Relaxed crystal structures

KCu3Te3 (R-3), relaxed in r2SCAN:
{"group": "R-3", "cell": {"a": 7.051, "c": 26.748}, "sites": [["K", "6c", 0, 0, 0.1665], ["Cu", "18f", 0.0009, 0.3375, 0.6396], ["Te", "18f", 0.0007, 0.3292, 0.4024]]}

Li3TbTe3 (R-3), relaxed in r2SCAN:
{"group": "R-3", "cell": {"a": 7.89, "c": 21.746}, "sites": [["Li", "18f", 0.0071, 0.3138, 0.1216], ["Tb", "6c", 0, 0, 0.3343], ["Te", "18f", 0.0037, 0.3575, 0.9185]]}

Li3PrS3 (R-3), relaxed in r2SCAN:
{"group": "R-3", "cell": {"a": 7.119, "c": 19.961}, "sites": [["Li", "18f", 0.01, 0.3084, 0.1233], ["Pr", "6c", 0, 0, 0.3335], ["S", "18f", 0.0035, 0.3616, 0.9134]]}

Li3BiS3 (P-31m), relaxed in r2SCAN:
{"group": "P-31m", "cell": {"a": 7.021, "c": 6.599}, "sites": [["Bi", "2c", "1/3", "2/3", 0], ["Li", "6k", 0.3244, 0, 0.3661], ["S", "6k", 0.3492, 0, 0.7446]]}
